Relaxed surfaces of Fe4Ga (I4/m)

Miller indices refer to the conventional cell with roughly a = 5.6 Å, c = 3.8 Å. A slab's termination, or an adsorbate's site, needn't be the most stable one. Unless it was free, the lattice is the bulk crystal's, which may come from another functional.

A (132) slab (32 Fe and 8 Ga atoms, net moment 85.8 μB), relaxed in r2SCAN:
40
Lattice="4.4047 0 0 -0.9216 10.5594 0 0 0 24.3761" pbc="T T F"
Fe 0.991 1.783 7.271
Ga 1.005 4.32 7.413
Fe 3.184 3.006 7.53
Fe 3.235 5.497 7.99
Fe 1.089 6.794 8.131
Fe 3.409 7.998 8.42
Fe 1.269 9.24 8.697
Ga 0.069 0.002 8.779
Fe 2.379 1.248 9.174
Fe 0.254 2.588 9.439
Fe 2.473 3.887 9.715
Fe 0.354 5.208 9.928
Ga 2.602 6.475 10.273
Fe 0.466 7.753 10.513
Fe 2.784 9.061 10.744
Fe 0.665 10.322 11.004
Fe 3.906 1.033 11.259
Ga 1.774 2.31 11.532
Fe 4.038 3.606 11.777
Fe 1.903 4.896 12.059
Fe -0.212 6.212 12.317
Fe 2.057 7.502 12.599
Ga -0.083 8.798 12.845
Fe 2.19 10.075 13.117
Fe 1.025 0.786 13.372
Fe 3.312 2.047 13.632
Fe 1.224 3.355 13.863
Ga 3.493 4.634 14.103
Fe 1.336 5.9 14.448
Fe 3.622 7.222 14.662
Fe 1.436 8.52 14.937
Fe -0.688 9.86 15.202
Ga 2.544 0.547 15.597
Fe 0.422 1.868 15.679
Fe 2.686 3.11 15.956
Fe 0.602 4.314 16.245
Fe 2.861 5.611 16.386
Fe 2.911 8.102 16.846
Ga 0.685 6.788 16.963
Fe 0.7 9.326 17.105

A (332) slab (40 Fe and 10 Ga atoms, net moment 107.8 μB), relaxed in r2SCAN:
50
Lattice="7.0772 0 0 0 7.8908 0 0 0 24.8464" pbc="T T F"
Fe 5.072 6.248 7.128
Fe 0.556 7.048 7.309
Ga 3.117 7.843 7.473
Fe 5.68 0.662 7.895
Fe 1.167 1.396 8.18
Fe 3.674 2.266 8.347
Fe 6.095 3.097 8.282
Ga 1.487 3.915 8.32
Fe 3.954 4.724 8.673
Fe 6.492 5.478 8.847
Fe 1.977 6.257 9.12
Fe 4.532 7.013 9.517
Ga 0.029 7.74 9.854
Fe 2.542 0.673 10.071
Fe 5.073 1.453 10.283
Fe 0.37 2.338 10.303
Fe 2.828 3.174 10.472
Ga 5.331 3.947 10.637
Fe 0.766 4.801 10.818
Fe 3.282 5.551 11.09
Fe 5.888 6.265 11.464
Fe 1.404 7.039 11.805
Ga 3.915 7.803 12.033
Fe 6.414 0.712 12.249
Fe 1.807 1.568 12.374
Fe 4.217 2.377 12.473
Fe 6.688 3.233 12.598
Ga 2.11 4.033 12.813
Fe 4.621 4.797 13.042
Fe 0.137 5.571 13.382
Fe 2.743 6.285 13.756
Fe 5.258 7.035 14.028
Ga 0.694 7.889 14.21
Fe 3.197 0.771 14.374
Fe 5.655 1.608 14.544
Fe 0.952 2.493 14.563
Fe 3.483 3.272 14.776
Ga 5.996 4.096 14.992
Fe 1.493 4.823 15.329
Fe 4.048 5.58 15.727
Fe 6.61 6.359 16
Fe 2.071 7.112 16.174
Ga 4.538 0.03 16.527
Fe 2.35 1.679 16.499
Fe 7.007 0.849 16.564
Fe 4.858 2.549 16.667
Fe 0.345 3.284 16.951
Ga 2.908 3.993 17.373
Fe 5.469 4.788 17.537
Fe 0.952 5.588 17.718

A (312) slab (32 Fe and 8 Ga atoms, net moment 86.7 μB), relaxed in r2SCAN:
40
Lattice="4.4047 0 0 0.9216 10.5594 0 0 0 23.3328" pbc="T T F"
Fe 0.952 10.417 7.034
Fe 2.732 1.898 7.07
Ga 2.577 8.25 7.081
Fe 1.375 4.043 7.259
Fe 4.423 6.29 7.324
Fe 0.495 1.968 8.241
Fe 3.034 10.426 8.26
Ga 3.558 4.136 8.392
Fe 4.794 8.398 8.361
Fe 2.157 6.258 8.498
Fe 2.603 2.077 9.577
Fe 1.284 4.242 9.728
Ga 5.179 10.536 9.652
Fe 4.261 6.372 9.831
Fe 2.547 8.476 9.756
Fe 2.004 0.098 10.941
Fe 0.334 2.221 10.862
Fe 3.395 4.342 11.013
Ga 1.981 6.458 11.139
Fe 4.729 8.549 11.087
Fe 4.131 0.228 12.246
Ga 2.474 2.319 12.194
Fe 1.061 4.435 12.32
Fe 2.452 8.678 12.392
Fe 4.122 6.555 12.47
Fe 4.599 2.405 13.502
Fe 1.908 0.3 13.577
Fe 3.172 4.535 13.604
Ga 4.603 8.8 13.68
Fe 1.852 6.7 13.756
Fe 2.299 2.519 14.834
Ga 0.898 4.641 14.941
Fe 4.066 0.379 14.972
Fe 3.96 6.809 15.092
Fe 2.343 8.91 15.073
Fe 4.437 2.487 16.009
Fe 3.08 4.734 16.074
Ga 1.878 0.527 16.252
Fe 1.723 6.879 16.263
Fe 4.426 8.919 16.299

A (123) slab (36 Fe and 9 Ga atoms, net moment 96.1 μB), relaxed in r2SCAN:
45
Lattice="4.4047 0 0 -0.8708 11.9654 0 0 0 23.4028" pbc="T T F"
Fe 2.748 3.177 6.994
Ga -0.177 7.913 6.995
Fe 3.636 5.53 7.123
Fe 2.189 0.829 7.305
Fe 0.872 10.088 7.504
Fe 1.996 7.198 8.044
Fe 0.467 2.411 8.097
Fe 1.265 4.765 8.138
Ga 3.51 11.881 8.172
Fe 3.027 9.452 8.492
Ga 3.374 4.207 9.314
Fe -0.3 6.584 9.261
Fe 2.737 1.812 9.353
Fe 0.728 8.808 9.534
Fe 1.364 11.306 9.487
Fe 1.073 3.57 10.437
Fe 1.783 5.964 10.409
Fe 0.489 1.158 10.487
Ga 2.84 8.22 10.711
Fe 3.543 10.675 10.664
Fe 3.173 2.986 11.602
Fe 3.896 5.382 11.582
Ga 2.663 0.514 11.701
Fe 0.56 7.612 11.821
Fe 1.283 10.008 11.801
Fe 0.912 2.319 12.739
Ga 1.616 4.774 12.692
Fe -0.439 11.836 12.916
Fe 2.672 7.031 12.994
Fe 3.383 9.424 12.966
Fe 3.091 1.689 13.916
Fe 3.727 4.186 13.869
Fe 1.719 11.182 14.05
Fe 0.351 6.41 14.142
Ga 1.081 8.787 14.089
Fe 1.429 3.543 14.911
Ga 0.946 1.113 15.231
Fe 3.191 8.23 15.265
Fe -0.417 10.584 15.306
Fe 2.46 5.796 15.359
Fe 3.583 2.906 15.898
Fe 3.138 0.2 16.098
Fe 0.82 7.465 16.28
Ga 0.228 5.081 16.408
Fe 1.708 9.817 16.409

A (141) slab (32 Fe and 8 Ga atoms, net moment 85.5 μB), relaxed in r2SCAN:
40
Lattice="6.8172 0 0 -1.0924 6.9923 0 0 0 24.1335" pbc="T T F"
Fe 3.063 5.708 7.335
Ga 1.145 4.024 7.454
Fe 5.528 4.829 7.494
Fe 3.639 3.29 7.786
Fe 6.125 2.527 8.202
Fe 1.858 1.707 8.511
Fe 4.278 0.875 8.646
Ga 6.762 0.106 8.654
Fe 1.348 6.247 8.981
Fe 3.977 5.435 9.456
Fe -0.378 4.609 9.66
Fe 2.107 3.847 9.83
Ga 4.556 2.984 10.153
Fe 0.279 2.176 10.418
Fe 2.768 1.334 10.763
Fe 5.248 0.554 10.915
Fe -0.195 6.724 11.077
Ga 2.306 5.909 11.375
Fe 4.828 5.084 11.698
Fe 0.516 4.241 11.978
Fe 2.959 3.465 12.156
Fe 5.463 2.622 12.436
Ga 1.168 1.797 12.759
Fe 3.67 0.982 13.057
Fe 6.136 0.159 13.218
Fe 0.706 6.372 13.37
Fe 3.196 5.529 13.716
Ga 5.735 4.722 13.98
Fe 1.367 3.858 14.303
Fe 3.852 3.097 14.474
Fe 6.315 2.271 14.678
Fe 2.126 1.459 15.153
Ga 4.622 0.608 15.48
Fe -0.804 6.831 15.488
Fe 1.616 5.998 15.623
Fe 4.167 5.178 15.932
Fe -0.165 4.416 16.347
Fe 4.764 2.876 16.64
Ga 2.329 3.682 16.68
Fe 0.411 1.998 16.799

A (132) slab (32 Fe and 8 Ga atoms, net moment 85.7 μB), relaxed in r2SCAN with the first 16 atoms held:
40
Lattice="4.4047 0 0 -0.9216 10.5594 0 0 0 24.3655" pbc="T T F"
Fe 1.208 9.27 10.204
Ga 0 0 10.473
Fe 2.275 1.289 10.741
Fe 0.168 2.569 11.003
Fe 2.445 3.876 11.254
Fe 0.337 5.156 11.515
Ga 2.612 6.445 11.784
Fe 0.483 7.735 12.052
Fe 2.78 9.015 12.314
Fe 0.652 10.322 12.564
Fe 3.871 1.042 12.826
Ga 1.742 2.331 13.094
Fe 4.017 3.621 13.363
Fe 1.909 4.901 13.624
Fe -0.218 6.208 13.875
Fe 2.079 7.488 14.137
Fe 3.825 4.499 7.222
Fe 1.693 5.754 7.425
Fe -0.488 6.984 7.703
Ga 1.789 8.358 7.668
Fe -0.364 9.532 8.233
Fe 2.817 0.3 8.355
Fe 0.727 1.562 8.581
Fe 3.038 2.768 8.937
Ga 0.937 4.083 9.162
Fe 3.182 5.38 9.446
Fe 1.078 6.712 9.694
Fe 3.327 7.977 9.959
Ga -0.069 8.782 14.383
Fe 2.174 10.053 14.672
Fe 0.97 0.835 14.904
Fe 3.215 2.121 15.234
Fe 1.146 3.457 15.404
Ga 3.418 4.604 15.949
Fe 1.283 6.004 15.89
Fe 3.527 7.244 16.229
Fe 1.441 8.498 16.513
Fe -0.705 9.863 16.636
Fe 0.326 1.827 17.046
Ga 2.459 0.486 17.104

A (231) slab (32 Fe and 8 Ga atoms, net moment 85.1 μB), relaxed in r2SCAN with the first 16 atoms held:
40
Lattice="4.4047 0 0 -0.0508 9.6176 0 0 0 25.3718" pbc="T T F"
Fe 3.315 3.838 10.515
Fe 1.038 2.543 10.821
Fe 3.146 1.268 11.106
Ga 0.82 9.599 11.388
Fe 2.95 8.313 11.67
Fe 0.652 7.038 11.955
Fe 2.78 5.742 12.26
Fe 0.483 4.467 12.545
Ga 2.612 3.181 12.827
Fe 0.337 1.895 13.109
Fe 2.445 0.62 13.394
Fe 0.117 8.942 13.699
Fe 2.224 7.667 13.984
Ga 4.354 6.381 14.266
Fe 2.079 5.094 14.548
Fe 4.186 3.819 14.833
Ga 0.35 9.207 7.26
Fe 2.545 7.938 7.57
Fe 0.239 6.685 7.708
Fe 2.253 5.417 7.988
Ga 2.056 2.912 8.383
Fe 4.345 4.198 8.376
Fe 4.183 1.65 8.831
Fe 1.886 0.468 9.063
Fe 3.819 8.821 9.476
Fe 1.476 7.566 9.7
Ga 3.582 6.333 9.961
Fe 1.281 5.067 10.232
Fe 1.938 2.528 15.117
Fe 4.056 1.223 15.445
Ga 1.75 9.523 15.668
Fe 3.882 8.236 15.98
Fe 1.524 6.897 16.402
Fe 3.678 5.595 16.569
Fe 1.42 4.349 16.848
Fe 1.297 1.769 17.292
Ga 3.55 3.085 17.346
Fe 3.444 0.461 17.721
Fe 1.083 8.84 18.001
Fe 3.265 7.506 18.112
